Relaxed point defects in HgCdTe2 (P-4m2)

Each is one defect in a periodic cell, named by the atoms that it adds and removes. Nearby atoms may have rearranged, and its site needn't be the most stable one. Unless it was free, the lattice is the bulk crystal's, which may come from another functional.

One interstitial N atom (Cd12Hg12NTe24, charge -3), relaxed in r2SCAN+rVV10:
49
Lattice="-4.6147 -9.2294 -6.5109 4.6147 -9.2294 6.5109 -9.2294 4.6147 6.5109" pbc="T T T"
Cd -7.074 -6.722 -3.129
Te -2.329 -13.563 -1.876
Te -2.403 -4.892 -1.85
Te -6.838 -9.23 -1.737
Te -2.178 -9.189 -1.43
Te -7.235 -4.562 -1.359
Hg -4.667 -4.637 -0.2
Hg -4.464 -13.834 -0.079
Hg -0.186 -13.696 -0.096
Hg -9.123 -9.236 -0.069
Hg -0.214 -4.771 -0.142
Hg -4.562 -9.172 -0.004
Hg 0.043 -9.251 0.244
Hg -13.452 -4.585 0.304
Hg -9.843 -4.62 0.315
Te -0.304 -15.87 1.634
Te -4.55 -11.522 1.61
N -11.672 -4.577 1.614
Te -0.185 -2.584 1.563
Te -4.611 -2.357 1.588
Te -9.021 -7.081 1.683
Te -4.561 -6.862 1.664
Te 0.158 -6.893 1.742
Te -9.064 -2.15 1.704
Te 0.053 -11.566 1.798
Cd -11.577 -6.412 2.842
Cd -11.641 -2.739 2.835
Cd -6.901 -11.494 3.152
Cd -2.223 -6.887 3.229
Cd -2.313 -11.659 3.35
Cd -2.353 -2.409 3.253
Cd -6.821 -2.257 3.322
Cd -6.807 -6.987 3.36
Cd 2.344 -11.581 3.459
Cd 2.421 -6.891 3.453
Te -6.957 -13.899 4.513
Te -2.194 -9.221 4.825
Te -6.953 -4.617 4.911
Te -6.916 0.04 4.931
Te -6.916 -9.304 4.951
Te 2.597 -9.24 5.015
Te -2.327 -4.652 4.97
Hg 0.182 -9.273 6.433
Hg -4.504 -9.252 6.453
Hg -4.665 -4.644 6.572
Te -4.727 -6.979 8.127
Te -0.004 -6.947 8.057
Te -4.64 -2.293 8.121
Cd -2.343 -7.038 9.599

One interstitial N atom (Cd12Hg12NTe24, charge -1), loosely relaxed in r2SCAN+rVV10:
49
Lattice="-4.6147 -9.2294 -6.5109 4.6147 -9.2294 6.5109 -9.2294 4.6147 6.5109" pbc="T T T"
N -4.849 -6.972 -3.717
Cd -2.426 -11.467 -3.325
Cd -2.822 -6.853 -3.136
Cd -6.777 -6.839 -2.76
Te -2.289 -13.779 -1.782
Te -2.277 -9.215 -1.654
Te -2.277 -4.531 -1.632
Te -6.959 -9.308 -1.461
Te -6.959 -4.422 -1.405
Hg -4.45 -13.981 0.018
Hg -4.539 -9.284 0.011
Hg -0.011 -9.323 0.029
Hg -4.517 -4.445 0.028
Hg -0.023 -4.569 0.078
Hg -9.308 -4.506 0.167
Te -0.714 -16.169 0.879
Te 0.006 -11.702 1.521
Te -4.549 -6.87 1.548
Te -4.522 -11.602 1.61
Te -0.034 -6.951 1.604
Te -9.278 -6.923 1.635
Te -0.083 -2.173 1.553
Te -9.576 -2.233 1.778
Te -4.71 -2.238 1.765
Cd -6.878 -6.803 3.108
Cd -6.869 -11.567 3.162
Cd -2.23 -11.539 3.248
Cd 2.226 -6.952 3.274
Cd -2.325 -6.924 3.275
Cd -7.143 -2.297 3.257
Cd -2.323 -2.262 3.28
Te -6.674 -9.17 4.629
Te -6.699 -13.942 4.667
Te 2.318 -9.335 4.751
Te -2.193 -9.233 4.898
Te -6.929 -4.607 4.868
Te -2.196 -4.605 4.878
Te -6.97 -0.005 4.899
Hg -8.951 -13.827 6.245
Hg -8.931 -9.3 6.214
Hg -4.547 -4.614 6.423
Hg -4.517 -9.327 6.494
Hg 0.161 -9.215 6.546
Hg -4.697 -0.077 6.585
Te -4.564 -6.946 8.058
Te -4.651 -2.388 8.193
Te 0.218 -6.969 8.277
Cd -2.22 -7.059 9.612
Cd -6.921 -6.958 9.616

One interstitial N atom (Cd12Hg12NTe24, charge +1, atomic moments summing to 1.3 μB), loosely relaxed in r2SCAN+rVV10:
49
Lattice="-4.6147 -9.2294 -6.5109 4.6147 -9.2294 6.5109 -9.2294 4.6147 6.5109" pbc="T T T"
N -4.644 -6.907 -3.863
Cd -2.559 -6.915 -3.084
Cd -6.718 -6.904 -2.97
Te -2.385 -13.802 -1.755
Te -2.322 -9.271 -1.598
Te -2.325 -4.552 -1.608
Te -6.896 -9.286 -1.546
Te -6.931 -4.542 -1.511
Hg -4.571 -13.896 0.077
Hg -4.589 -9.272 0.081
Hg -9.262 -4.578 0.106
Hg -4.586 -4.532 0.062
Te -0.227 -16.153 0.721
Te -9.225 -6.941 1.625
Te -4.568 -6.9 1.616
Te -0.023 -6.93 1.647
Te -0.069 -2.339 1.648
Te -4.583 -11.576 1.686
Te -0.009 -11.508 1.653
Te -9.467 -2.298 1.734
Te -4.696 -2.28 1.73
Cd -6.947 -11.534 3.207
Cd -6.883 -6.878 3.191
Cd -11.556 -6.849 3.169
Cd -2.305 -11.533 3.314
Cd -2.319 -6.931 3.297
Cd -7.081 -2.306 3.261
Cd -2.372 -2.311 3.3
Te -6.836 -13.871 4.792
Te 2.202 -9.284 4.755
Te -6.81 -9.205 4.797
Te -2.272 -9.228 4.928
Te -6.918 -4.617 4.864
Te -2.232 -4.623 4.9
Te -6.949 0.017 4.851
Hg -9.211 -8.702 6.091
Hg -9.236 4.093 6.092
Hg -4.582 -4.633 6.45
Hg -9.207 -4.581 6.496
Hg -9.227 -0.043 6.507
Hg -4.664 -0.009 6.484
Hg -4.564 -9.28 6.574
Hg 0.021 -9.228 6.594
Te -4.515 -6.917 8.121
Te -4.612 -2.326 8.103
Te 0.263 -6.94 8.228
Cd -6.852 -6.984 9.656
Cd -2.151 -6.956 9.676
Cd -6.902 -2.315 9.702

One interstitial N atom (Cd12Hg12NTe24, charge -2, atomic moments summing to 0.7 μB), relaxed in r2SCAN+rVV10:
49
Lattice="-4.6147 -9.2294 -6.5109 4.6147 -9.2294 6.5109 -9.2294 4.6147 6.5109" pbc="T T T"
Cd -7.058 -6.738 -3.146
Te -2.352 -13.614 -1.869
Te -2.4 -4.849 -1.879
Te -6.856 -9.235 -1.744
Te -2.269 -9.229 -1.533
Te -7.186 -4.561 -1.405
Hg -0.224 -4.788 -0.156
Hg -4.648 -4.634 -0.213
Hg -4.49 -13.861 -0.077
Hg -0.182 -13.695 -0.117
Hg -9.115 -9.286 -0.057
Hg -4.62 -9.217 0.01
Hg 0.043 -9.249 0.071
Hg -13.517 -4.59 0.337
Hg -9.711 -4.619 0.419
Te -0.19 -2.57 1.529
Te -0.285 -15.893 1.602
Te -4.582 -11.552 1.628
Te -4.545 -6.879 1.616
Te -4.605 -2.363 1.573
Te 0.025 -11.526 1.719
Te -9.015 -7.104 1.679
Te 0.117 -6.94 1.672
N -11.658 -4.6 1.676
Te -9.068 -2.132 1.699
Cd -11.579 -6.539 2.835
Cd -11.636 -2.669 2.851
Cd -6.892 -11.464 3.238
Cd -2.232 -6.901 3.215
Cd -2.356 -2.401 3.245
Cd -2.305 -11.638 3.324
Cd -6.772 -6.977 3.329
Cd -6.808 -2.247 3.305
Cd 2.298 -11.542 3.407
Cd 2.373 -6.917 3.401
Te -6.922 -13.845 4.734
Te -2.196 -9.218 4.824
Te -2.319 -4.656 4.936
Te -6.9 -4.61 4.882
Te -6.895 -9.251 4.977
Te 2.539 -9.23 5.003
Te -6.917 0.018 4.96
Hg 0.147 -9.251 6.47
Hg -4.471 -9.186 6.475
Hg -4.629 -4.64 6.575
Te -0.039 -6.929 8.108
Te -4.676 -6.936 8.186
Te -4.607 -2.313 8.166
Cd -2.333 -6.992 9.738

One interstitial N atom (Cd12Hg12NTe24, atomic moments summing to 0.7 μB), relaxed in r2SCAN+rVV10:
49
Lattice="-4.6147 -9.2294 -6.5109 4.6147 -9.2294 6.5109 -9.2294 4.6147 6.5109" pbc="T T T"
N -4.797 -6.922 -3.846
Cd -2.731 -6.858 -3.202
Cd -6.749 -6.946 -2.824
Te -2.308 -13.768 -1.737
Te -2.309 -9.199 -1.655
Te -2.295 -4.552 -1.637
Te -6.936 -9.346 -1.455
Te -6.929 -4.515 -1.478
Hg -0.011 -9.252 0.001
Hg -0.015 -4.612 0.044
Hg -4.539 -4.484 0.034
Hg -4.505 -13.953 0.056
Hg -4.539 -9.297 0.057
Hg -9.261 -4.529 0.124
Te -0.69 -16.133 0.745
Te 0.018 -11.621 1.552
Te -9.242 -6.923 1.624
Te -4.541 -6.885 1.567
Te -0.024 -6.94 1.633
Te -0.06 -2.247 1.613
Te -4.543 -11.603 1.658
Te -9.512 -2.258 1.747
Te -4.701 -2.265 1.747
Cd -6.864 -6.807 3.127
Cd -6.907 -11.538 3.191
Cd -11.575 -6.842 3.195
Cd -2.238 -11.562 3.263
Cd -2.32 -6.928 3.291
Cd 2.271 -6.918 3.267
Cd -7.107 -2.297 3.269
Cd -2.344 -2.299 3.287
Te -6.677 -9.159 4.671
Te -6.773 -13.882 4.751
Te 2.242 -9.314 4.764
Te -2.206 -9.25 4.895
Te -6.926 -4.605 4.873
Te -2.211 -4.62 4.899
Te -6.967 0.014 4.881
Hg -8.975 -9.079 6.172
Hg -4.567 -4.62 6.445
Hg -4.505 -9.303 6.523
Hg 0.079 -9.202 6.599
Hg -4.709 -0.053 6.561
Te -4.544 -6.932 8.087
Te -4.642 -2.362 8.17
Te 0.218 -6.952 8.291
Cd -6.885 -6.968 9.64
Cd -2.208 -6.985 9.661
Hg -4.506 -4.858 12.686

One interstitial Fe atom (Cd12FeHg12Te24, charge +2, atomic moments summing to 3.6 μB), loosely relaxed in r2SCAN+rVV10:
49
Lattice="-4.6147 -9.2294 -6.5109 4.6147 -9.2294 6.5109 -9.2294 4.6147 6.5109" pbc="T T T"
Cd -7.059 -6.929 -3.184
Te -2.309 -13.844 -1.659
Te -6.866 -9.241 -1.645
Te -2.281 -9.221 -1.606
Te -6.837 -4.613 -1.637
Te -2.304 -4.613 -1.586
Hg -0.115 -13.695 0.044
Hg -4.586 -9.191 -0.001
Hg -0.143 -0.146 -0.022
Hg -4.581 -4.657 0.08
Hg -9.032 -4.638 0.092
Te -4.546 -11.529 1.594
Te -9.243 -6.973 1.628
Te 0.022 -6.913 1.643
Te 0.047 -16.152 1.686
Te 0.014 -11.485 1.681
Te -4.6 -6.96 1.697
Te -9.168 -2.308 1.669
Te -4.604 -2.326 1.661
Te 0.037 -2.333 1.656
Cd -6.869 -11.556 3.083
Cd -6.952 -6.86 3.203
Cd -2.292 -2.305 3.239
Cd 2.319 -11.562 3.303
Cd -2.309 -11.53 3.282
Cd -11.511 -6.881 3.283
Cd -2.266 -6.908 3.266
Cd -11.431 -2.295 3.332
Cd -6.88 -2.299 3.308
Te -6.842 -13.795 4.947
Te -6.882 -9.295 4.934
Te -2.283 -9.219 4.873
Te 2.236 -9.209 4.864
Te -6.911 -4.636 4.897
Te -2.282 -4.6 4.857
Te -6.9 0.024 4.906
Fe -7.775 -11.561 5.985
Hg -9.205 -4.58 6.518
Hg -4.575 -4.609 6.459
Hg -0.001 -4.601 6.478
Hg -9.212 -0.018 6.513
Hg -4.557 -0.03 6.468
Hg -0.037 -9.266 6.569
Hg -4.479 -9.21 6.594
Te -0.017 -6.892 8.125
Te -4.609 -2.319 8.115
Te -4.642 -6.878 8.155
Cd -2.331 -6.999 9.705
Cd -6.895 -2.302 9.744

One interstitial Fe atom (Cd12FeHg12Te24, charge +4, atomic moments summing to 2.3 μB), loosely relaxed in r2SCAN+rVV10:
49
Lattice="-4.6147 -9.2294 -6.5109 4.6147 -9.2294 6.5109 -9.2294 4.6147 6.5109" pbc="T T T"
Cd -2.333 -11.511 -3.262
Cd -2.33 -6.923 -3.264
Cd -7.001 -6.972 -3.219
Te -2.383 -13.83 -1.659
Te -6.894 -9.283 -1.668
Te -2.327 -9.217 -1.658
Te -6.753 -4.641 -1.684
Te -2.271 -4.634 -1.655
Hg -0.086 -0.172 -0.1
Hg -4.678 -13.741 -0.024
Hg -0.163 -13.642 -0.024
Hg -4.61 -9.248 -0.031
Hg -0.083 -9.158 0.009
Hg -8.924 -4.886 -0.016
Hg -4.495 -4.722 0.047
Hg -0.006 -4.659 0.001
Te -0.012 -16.146 1.517
Te -9.3 -2.394 1.497
Te -4.637 -2.326 1.556
Te -0.004 -2.345 1.625
Te -4.618 -11.506 1.662
Te -0.031 -11.458 1.666
Te -9.239 -7.058 1.666
Te -4.583 -6.99 1.666
Te 0.006 -6.91 1.667
Cd -6.935 -11.509 3.227
Cd -6.91 -6.83 3.187
Cd -2.35 -2.331 3.175
Cd -2.341 -11.53 3.274
Cd 2.233 -11.531 3.311
Cd -2.284 -6.922 3.294
Cd -6.753 -2.314 3.369
Te -2.285 -9.233 4.902
Te 2.239 -9.197 4.882
Te -6.979 -4.635 4.912
Te -2.338 -4.597 4.86
Te -6.92 0.022 4.893
Te -6.82 -13.788 4.992
Te -6.904 -9.218 4.988
Fe -7.014 -11.453 6.491
Hg -4.621 -4.617 6.462
Hg -4.562 -0.09 6.457
Hg -0.022 -9.153 6.586
Hg -4.428 -9.092 6.646
Te -0.014 -6.832 8.148
Te -4.607 -2.342 8.146
Te -4.663 -6.835 8.232
Cd -2.312 -6.952 9.743
Cd -6.896 -2.292 9.751

One interstitial Fe atom (Cd12FeHg12Te24, atomic moments summing to 2.2 μB), relaxed in r2SCAN+rVV10:
49
Lattice="-4.6147 -9.2294 -6.5109 4.6147 -9.2294 6.5109 -9.2294 4.6147 6.5109" pbc="T T T"
Cd -2.366 -11.463 -3.326
Cd -2.339 -6.899 -3.285
Cd -7.024 -7.043 -3.238
Te -2.387 -13.793 -1.73
Te -2.287 -9.186 -1.679
Te -6.709 -4.663 -1.729
Te -6.902 -9.298 -1.622
Te -2.241 -4.619 -1.633
Hg -0.228 -13.457 -0.028
Hg -4.556 -9.187 -0.018
Hg -8.868 -4.884 -0.016
Hg -4.489 -4.65 0.064
Te -9.321 -2.402 1.458
Te -4.584 -11.508 1.591
Te 0.016 -6.805 1.645
Te -4.69 -2.317 1.633
Te -0.056 -2.212 1.596
Te -0.081 -15.781 1.672
Te -0.002 -11.294 1.675
Te -9.216 -7.057 1.688
Te -4.656 -6.958 1.691
Cd -6.884 -11.549 3.179
Cd -2.303 -6.934 3.233
Cd -7.025 -2.394 3.219
Cd -2.359 -2.343 3.225
Cd -2.331 -11.54 3.256
Cd 2.283 -11.529 3.305
Cd -6.933 -7.142 3.362
Te -6.942 -4.702 4.822
Te -6.92 -0.068 4.82
Te -6.645 -13.823 4.87
Te -2.247 -9.229 4.858
Te 2.351 -9.212 4.923
Te -2.32 -4.633 4.855
Te -6.964 -9.427 5.092
Hg -9.184 -13.705 6.538
Hg 0.04 -9.22 6.549
Hg -4.634 -4.608 6.457
Hg -0.019 -4.601 6.503
Hg -9.202 -4.415 6.466
Hg -4.622 -0.086 6.482
Hg -9.167 0.103 6.504
Hg -4.457 -9.146 6.566
Fe -7.221 -11.955 6.753
Te -4.663 -6.866 8.173
Te -0.062 -6.892 8.154
Te -4.616 -2.355 8.152
Cd -2.376 -6.95 9.787
Cd -6.909 -2.336 9.774

One interstitial Fe atom (Cd12FeHg12Te24, charge +1, atomic moments summing to 2.9 μB), relaxed in r2SCAN+rVV10:
49
Lattice="-4.6147 -9.2294 -6.5109 4.6147 -9.2294 6.5109 -9.2294 4.6147 6.5109" pbc="T T T"
Cd -6.979 -6.922 -3.236
Te -2.37 -13.833 -1.693
Te -6.877 -9.228 -1.643
Te -2.276 -9.239 -1.594
Te -6.842 -4.617 -1.633
Te -2.284 -4.599 -1.578
Hg -0.142 -13.82 -0.018
Hg -9.181 -9.244 -0.036
Hg -4.595 -9.205 0.008
Hg -4.582 -4.65 0.065
Hg -9.053 -4.631 0.087
Te 0.004 -11.569 1.628
Te -4.571 -11.528 1.614
Te -9.219 -6.963 1.646
Te 0.006 -6.912 1.613
Te 0.025 -2.266 1.61
Te -4.607 -6.951 1.691
Te -9.14 -2.308 1.686
Te -4.586 -2.32 1.659
Te 0.094 -16.151 1.784
Cd -6.891 -11.545 3.153
Cd -11.529 -6.869 3.244
Cd -2.266 -2.298 3.245
Cd 2.297 -11.578 3.26
Cd -2.296 -11.54 3.269
Cd -6.942 -6.93 3.253
Cd -2.272 -6.911 3.262
Cd -6.846 -2.31 3.326
Cd -11.387 -2.299 3.364
Te 2.223 -9.229 4.838
Te -6.789 -13.807 4.937
Te -6.841 -9.273 4.942
Te -2.279 -9.226 4.869
Te -6.91 -4.649 4.896
Te -2.299 -4.6 4.863
Te -6.892 0.032 4.891
Fe -7.916 -11.56 5.93
Hg 4.489 -9.258 6.456
Hg -9.201 -4.628 6.537
Hg -4.593 -4.611 6.488
Hg -0.024 -4.606 6.51
Hg -9.19 0.02 6.519
Hg -4.493 -9.218 6.59
Hg -0.033 -9.248 6.563
Te -0.009 -6.903 8.145
Te -4.612 -2.307 8.129
Te -4.617 -6.887 8.169
Cd -6.926 -2.308 9.733
Cd -2.322 -6.916 9.757

One interstitial Fe atom (Cd12FeHg12Te24, charge +3, atomic moments summing to 4.3 μB), loosely relaxed in r2SCAN+rVV10:
49
Lattice="-4.6147 -9.2294 -6.5109 4.6147 -9.2294 6.5109 -9.2294 4.6147 6.5109" pbc="T T T"
Cd -7.06 -6.933 -3.193
Te -2.311 -13.839 -1.658
Te -6.867 -9.244 -1.64
Te -2.275 -9.219 -1.605
Te -6.839 -4.621 -1.628
Te -2.301 -4.622 -1.59
Hg -0.119 -13.683 0.035
Hg -4.578 -9.198 -0.008
Hg -0.138 -0.157 -0.015
Hg -4.57 -4.658 0.072
Hg -9.029 -4.627 0.092
Te -4.538 -11.528 1.602
Te -9.243 -6.968 1.624
Te 0.014 -6.919 1.646
Te 0.03 -16.153 1.683
Te 0.02 -11.483 1.686
Te -4.606 -6.962 1.697
Te 0.035 -2.351 1.651
Te -9.166 -2.307 1.68
Te -4.607 -2.323 1.657
Cd -6.869 -11.55 3.085
Cd -6.959 -6.873 3.217
Cd -2.291 -2.309 3.224
Cd 2.321 -11.558 3.302
Cd -2.298 -11.533 3.288
Cd -11.513 -6.882 3.267
Cd -2.272 -6.911 3.267
Cd -11.442 -2.302 3.312
Cd -6.881 -2.31 3.304
Te -6.844 -13.792 4.947
Te -6.871 -9.293 4.947
Te -2.285 -9.22 4.887
Te 2.245 -9.212 4.871
Te -6.905 -4.635 4.9
Te -2.292 -4.6 4.868
Te -6.901 0.015 4.897
Fe -7.806 -11.558 5.972
Hg -4.563 -0.023 6.45
Hg -9.194 -4.59 6.513
Hg -4.577 -4.599 6.471
Hg 0.001 -4.591 6.473
Hg -9.207 -0.035 6.494
Hg -0.025 -9.252 6.564
Hg -4.465 -9.201 6.617
Te -0.023 -6.884 8.129
Te -4.615 -2.302 8.117
Te -4.639 -6.867 8.166
Cd -2.328 -6.991 9.717
Cd -6.899 -2.304 9.741
